Relaxed structures: I4/mmm WSi2(110) on Fm-3m LuS(100)

5 cells of WSi2(110) on 6 of LuS(100), with [001] along [011]; the film is strained by +0.0% and −3.1% in the plane and +0.9% along its normal. The learned potential PET-MAD placed the film on the substrate, for up to three pairs of terminations. DFT then relaxed up to 6 Å on each side of the interface, with the rest of the substrate held and the rest of the film rigid, and the same atoms of each slab alone.

The interface (30 Lu, 30 S, 60 Si and 30 W atoms), relaxed in r2SCAN+rVV10:
150
Lattice="-7.5511 0 0 -3.7756 -11.3267 0 0 0 40.32" pbc="T T F"
S -9.436 -9.44 7.417
S -5.661 -9.44 7.417
S -9.436 -5.665 7.417
S -5.661 -5.665 7.417
S -5.661 -1.889 7.417
S -1.885 -1.889 7.417
Lu -7.549 -7.554 7.738
Lu -3.773 -7.554 7.738
Lu -7.549 -3.779 7.738
Lu -3.773 -3.779 7.738
Lu -7.549 -0.003 7.738
Lu -3.773 -0.003 7.738
Lu -9.438 -9.439 10.24
Lu -5.663 -9.439 10.24
Lu -5.663 -5.664 10.24
Lu -1.887 -5.664 10.24
Lu -5.663 -1.888 10.24
Lu -1.887 -1.888 10.24
S -7.551 -7.55 10.301
S -3.776 -7.55 10.301
S -7.551 -3.775 10.301
S -3.776 -3.775 10.301
S -3.776 0.001 10.301
S 0 0.001 10.301
S -9.439 -9.439 12.936
S -5.663 -9.439 12.936
Lu -7.551 -7.551 12.936
Lu -3.776 -7.551 12.936
S -5.663 -5.663 12.936
S -1.888 -5.663 12.936
Lu -7.551 -3.776 12.936
Lu -3.776 -3.776 12.936
S -5.663 -1.888 12.936
S -1.888 -1.888 12.936
Lu -3.776 0 12.936
Lu 0 0 12.936
Lu -9.433 -9.442 15.592
Lu -5.671 -9.443 15.591
Lu -5.664 -5.664 15.58
Lu -1.888 -5.664 15.581
Lu -5.657 -1.886 15.592
Lu -1.895 -1.886 15.593
S -7.552 -7.553 15.667
S -3.776 -7.552 15.661
S -7.552 -3.776 15.661
S -3.775 -3.775 15.668
S -3.776 -0.001 15.693
S 0 -0.001 15.679
S -9.461 -9.423 18.206
S -5.644 -9.424 18.205
S -5.665 -5.665 18.178
S -1.889 -5.667 18.179
S -5.687 -1.905 18.207
S -1.869 -1.906 18.207
Lu -3.776 -7.505 18.837
Lu -7.553 -3.825 18.832
Lu -0.002 0 18.798
Lu -7.55 -7.574 18.946
Lu -3.777 -3.758 18.947
Lu -3.778 -0.003 18.888
Si -8.829 -11.31 21.413
Si -6.3 -11.313 21.419
Si -10.126 -9.052 21.485
Si -5.004 -9.051 21.482
Si -8.811 -6.779 21.477
Si -6.316 -6.78 21.482
Si -5.038 -4.515 21.476
Si -2.539 -4.519 21.48
Si -6.351 -2.245 21.485
Si -1.226 -2.245 21.483
W -3.789 -11.312 21.649
W -7.564 -9.036 21.581
W -3.789 -6.787 21.616
W -7.564 -4.509 21.618
W -3.788 -2.26 21.579
Si -10.078 -11.312 23.795
W -7.564 -11.312 23.792
Si -5.05 -11.311 23.796
Si -8.82 -9.046 23.765
Si -6.308 -9.045 23.765
W -7.564 -6.786 23.828
Si -5.046 -6.782 23.782
Si -2.531 -6.782 23.781
Si -8.822 -4.514 23.783
Si -6.306 -4.514 23.782
W -3.788 -4.51 23.826
Si -5.045 -2.251 23.765
Si -2.532 -2.25 23.764
W -3.788 -9.045 23.853
W -7.564 -2.251 23.853
Si -8.818 -11.312 26.068
Si -6.31 -11.311 26.068
W -3.788 -11.311 26.096
W -7.564 -9.05 26.089
Si -10.081 -9.046 26.079
Si -5.047 -9.045 26.079
Si -8.82 -6.782 26.076
Si -6.308 -6.782 26.077
W -3.788 -6.778 26.096
W -7.564 -4.517 26.096
Si -5.045 -4.514 26.076
Si -2.533 -4.514 26.076
Si -6.305 -2.251 26.079
W -3.788 -2.246 26.089
Si -1.272 -2.25 26.079
Si -10.087 -11.312 28.362
W -7.564 -11.311 28.362
Si -5.04 -11.312 28.363
Si -8.816 -9.046 28.363
Si -6.311 -9.047 28.362
W -3.788 -9.046 28.362
W -7.564 -6.781 28.362
Si -5.04 -6.781 28.363
Si -2.536 -6.781 28.362
Si -8.816 -4.516 28.363
Si -6.311 -4.516 28.362
W -3.788 -4.515 28.362
Si -5.04 -2.25 28.363
Si -2.536 -2.251 28.362
W -7.564 -2.25 28.362
W -3.788 -11.31 30.583
W -7.563 -9.044 30.583
W -3.788 -6.779 30.583
W -7.563 -4.514 30.583
W -3.788 -2.248 30.583
Si -8.822 -11.31 30.658
Si -6.304 -11.31 30.657
Si -10.079 -9.045 30.657
Si -5.047 -9.044 30.658
Si -8.822 -6.779 30.658
Si -6.304 -6.78 30.657
Si -5.047 -4.514 30.658
Si -2.528 -4.514 30.657
Si -6.304 -2.249 30.657
Si -1.271 -2.248 30.658
W -7.562 -11.311 32.804
W -3.787 -9.046 32.804
W -7.562 -6.78 32.804
W -3.787 -4.515 32.804
W -7.562 -2.25 32.804
Si -10.12 -11.312 32.974
Si -5.009 -11.309 32.978
Si -8.785 -9.043 32.978
Si -6.344 -9.046 32.974
Si -5.009 -6.778 32.978
Si -2.569 -6.781 32.974
Si -8.785 -4.513 32.978
Si -6.344 -4.516 32.974
Si -2.569 -2.25 32.974
Si -5.009 -2.247 32.978

The strained slab of I4/mmm WSi2(110) alone (60 Si and 30 W atoms), relaxed in r2SCAN+rVV10:
90
Lattice="-7.5511 0 0 -3.7756 -11.3267 0 0 0 25.6" pbc="T T F"
Si -8.785 -11.305 7.047
Si -6.351 -11.325 7.047
Si -10.126 -9.06 7.047
Si -5.009 -9.039 7.047
Si -8.785 -6.774 7.047
Si -6.351 -6.795 7.047
Si -5.009 -4.509 7.047
Si -2.575 -4.529 7.047
Si -6.351 -2.264 7.047
Si -1.234 -2.243 7.047
W -3.792 -11.315 7.185
W -7.568 -9.05 7.185
W -3.792 -6.784 7.185
W -7.568 -4.519 7.185
W -3.792 -2.254 7.185
Si -10.09 -11.315 9.345
Si -5.045 -11.316 9.346
Si -8.82 -9.05 9.346
Si -6.314 -9.049 9.345
Si -5.045 -6.785 9.346
Si -2.539 -6.784 9.345
Si -8.82 -4.52 9.346
Si -6.314 -4.519 9.345
Si -5.045 -2.254 9.346
Si -2.539 -2.253 9.345
W -7.567 -11.315 9.395
W -3.792 -9.05 9.395
W -7.567 -6.784 9.395
W -3.792 -4.519 9.395
W -7.567 -2.254 9.395
Si -8.825 -11.316 11.647
Si -6.308 -11.315 11.646
W -3.791 -11.315 11.65
Si -5.049 -9.05 11.647
Si -10.084 -9.05 11.646
Si -8.825 -6.785 11.647
Si -6.308 -6.785 11.646
W -3.791 -6.785 11.65
W -7.566 -4.519 11.65
Si -5.049 -4.519 11.647
Si -2.532 -4.519 11.646
Si -6.308 -2.254 11.646
W -3.791 -2.254 11.65
Si -1.274 -2.254 11.647
W -7.566 -9.05 11.65
Si -10.088 -11.316 13.93
W -7.566 -11.316 13.93
Si -5.042 -11.316 13.93
Si -8.818 -9.051 13.93
Si -6.313 -9.051 13.93
W -3.79 -9.05 13.93
W -7.566 -6.785 13.93
Si -5.042 -6.785 13.93
Si -2.537 -6.786 13.93
Si -8.818 -4.52 13.93
Si -6.313 -4.52 13.93
W -3.79 -4.52 13.93
W -7.566 -2.254 13.93
Si -5.042 -2.255 13.93
Si -2.537 -2.255 13.93
Si -8.824 -11.314 16.225
Si -6.305 -11.315 16.224
W -3.789 -11.314 16.15
Si -10.081 -9.05 16.224
W -7.565 -9.049 16.15
Si -5.048 -9.049 16.225
Si -8.824 -6.784 16.225
Si -6.305 -6.784 16.224
W -3.789 -6.783 16.15
W -7.565 -4.518 16.15
Si -5.048 -4.518 16.225
Si -2.53 -4.519 16.224
Si -6.305 -2.253 16.224
W -3.789 -2.253 16.15
Si -1.273 -2.253 16.225
W -7.564 -11.315 18.371
W -3.788 -9.05 18.371
W -7.564 -6.785 18.371
W -3.788 -4.519 18.371
W -7.564 -2.254 18.371
Si -10.121 -11.316 18.541
Si -5.011 -11.313 18.546
Si -6.346 -9.051 18.541
Si -8.786 -9.048 18.546
Si -5.011 -6.782 18.546
Si -2.57 -6.785 18.541
Si -8.786 -4.517 18.546
Si -6.346 -4.52 18.541
Si -5.011 -2.252 18.546
Si -2.57 -2.255 18.541
